Relaxed surfaces of CuSe2 (Pnnm)

Miller indices refer to the conventional cell with roughly a = 5.0 Å, b = 6.2 Å, c = 3.7 Å. A slab's termination, or an adsorbate's site, needn't be the most stable one. Unless it was free, the lattice is the bulk crystal's, which may come from another functional.

A (010) slab (4 Cu and 8 Se atoms), relaxed in RPBE:
12
Lattice="3.8823 0 0 0 5.09 0 0 0 25.0493" pbc="T T F"
Se 0 0.973 6.711
Cu 1.941 2.322 7.531
Se 0 3.882 7.78
Se 1.941 1.618 10.215
Cu 0 0.237 11.112
Se 1.941 3.694 11.471
Se 0 1.149 13.578
Cu 1.941 2.782 13.938
Se 0 4.163 14.835
Se 1.941 1.337 17.269
Cu 0 4.867 17.518
Se 1.941 3.518 18.338

A (010) slab (8 Cu and 16 Se atoms), relaxed in RPBE with the first 12 atoms held:
24
Lattice="3.8823 5.09 0 -3.8823 5.09 0 0 0 25.0493" pbc="T T F"
Se 0 0.973 5.461
Se 0 6.063 5.461
Cu -1.941 7.412 6.281
Cu 1.941 7.412 6.281
Se 0 3.882 6.53
Se 0 8.972 6.53
Se -1.941 6.708 8.965
Se 1.941 6.708 8.965
Cu 0 0.237 9.862
Cu 0 5.327 9.862
Se -1.941 3.694 10.221
Se 1.941 3.694 10.221
Se 0 1.126 12.396
Se 0 6.216 12.397
Cu -1.941 2.783 12.702
Cu 1.941 2.783 12.702
Se 0 4.126 13.61
Se 0 9.216 13.61
Se -2.008 6.89 18.232
Se 1.874 6.89 18.232
Cu -0.067 5.473 18.75
Cu -0.067 0.383 18.75
Se -2.008 4.056 19.271
Se 1.874 4.056 19.271

A (010) slab with CO added as an adsorbate (1 C, 8 Cu, 1 O and 16 Se atoms), relaxed in RPBE with the first 12 atoms held:
26
Lattice="3.8823 5.09 0 -3.8823 5.09 0 0 0 25.0493" pbc="T T F"
Se 0 0.973 5.461
Se 0 6.063 5.461
Cu -1.941 7.412 6.281
Cu 1.941 7.412 6.281
Se 0 3.882 6.53
Se 0 8.972 6.53
Se -1.941 6.708 8.965
Se 1.941 6.708 8.965
Cu 0 0.237 9.862
Cu 0 5.327 9.862
Se -1.941 3.694 10.221
Se 1.941 3.694 10.221
Se 0 1.124 12.397
Se 0 6.215 12.398
Cu -1.941 2.782 12.702
Cu 1.941 2.782 12.702
Se 0 4.123 13.61
Se 0 9.215 13.61
Se -1.964 6.283 18.308
Se 1.964 6.283 18.308
Cu 0 4.865 18.803
Se -1.9 3.387 19.367
Se 1.9 3.387 19.367
Cu 0 10.114 19.416
C 0 0.403 21.289
O 0 0.683 22.4

A (010) slab with CO added as an adsorbate (1 C, 8 Cu, 1 O and 16 Se atoms), relaxed in RPBE with the first 12 atoms held:
26
Lattice="3.8823 5.09 0 -3.8823 5.09 0 0 0 25.0493" pbc="T T F"
Se 0 0.973 5.461
Se 0 6.063 5.461
Cu -1.941 7.412 6.281
Cu 1.941 7.412 6.281
Se 0 3.882 6.53
Se 0 8.972 6.53
Se -1.941 6.708 8.965
Se 1.941 6.708 8.965
Cu 0 0.237 9.862
Cu 0 5.327 9.862
Se -1.941 3.694 10.221
Se 1.941 3.694 10.221
Se -0.001 1.15 12.33
Se 0 6.24 12.33
Cu -1.942 2.779 12.698
Cu 1.941 2.779 12.697
Se 0 4.171 13.588
Se -0.001 9.261 13.588
Se -1.943 6.462 16
Se 1.939 6.461 15.998
Cu -0.001 4.893 16.265
Cu -0.002 9.983 16.266
Se -1.943 3.537 17.085
Se 1.94 3.537 17.088
C 0.183 1.071 20.771
O -2.84 6.399 21.481

A (010) slab (8 Cu and 16 Se atoms), relaxed in RPBE with the first 12 atoms held:
24
Lattice="3.8823 5.09 0 -3.8823 5.09 0 0 0 25.0493" pbc="T T F"
Se 0 0.973 5.461
Se 0 6.063 5.461
Cu -1.941 7.412 6.281
Cu 1.941 7.412 6.281
Se 0 3.882 6.53
Se 0 8.972 6.53
Se -1.941 6.708 8.965
Se 1.941 6.708 8.965
Cu 0 0.237 9.862
Cu 0 5.327 9.862
Se -1.941 3.694 10.221
Se 1.941 3.694 10.221
Se -0.001 1.15 12.33
Se 0 6.24 12.33
Cu -1.942 2.779 12.698
Cu 1.941 2.779 12.697
Se 0 4.171 13.588
Se -0.001 9.261 13.588
Se -1.943 6.462 16
Se 1.939 6.461 15.998
Cu -0.001 4.893 16.265
Cu -0.002 9.983 16.266
Se -1.943 3.537 17.085
Se 1.94 3.537 17.088

A (010) slab with CO added as an adsorbate (1 C, 8 Cu, 1 O and 16 Se atoms), relaxed in RPBE with the first 12 atoms held:
26
Lattice="3.8823 5.09 0 -3.8823 5.09 0 0 0 25.0493" pbc="T T F"
Se 0 0.973 5.461
Se 0 6.063 5.461
Cu -1.941 7.412 6.281
Cu 1.941 7.412 6.281
Se 0 3.882 6.53
Se 0 8.972 6.53
Se -1.941 6.708 8.965
Se 1.941 6.708 8.965
Cu 0 0.237 9.862
Cu 0 5.327 9.862
Se -1.941 3.694 10.221
Se 1.941 3.694 10.221
Se 0.001 1.125 12.396
Se 0.001 6.217 12.393
Cu -1.941 2.783 12.699
Cu 1.943 2.783 12.699
Se 0.001 4.127 13.604
Se 0.001 9.216 13.61
C -0.349 2.929 17.411
O -0.352 3.858 18.072
Se -2.156 6.534 21.364
Se 1.726 6.534 21.366
Cu -0.215 5.117 21.881
Cu 3.667 5.118 21.882
Se -2.156 3.701 22.4
Se 1.726 3.7 22.399
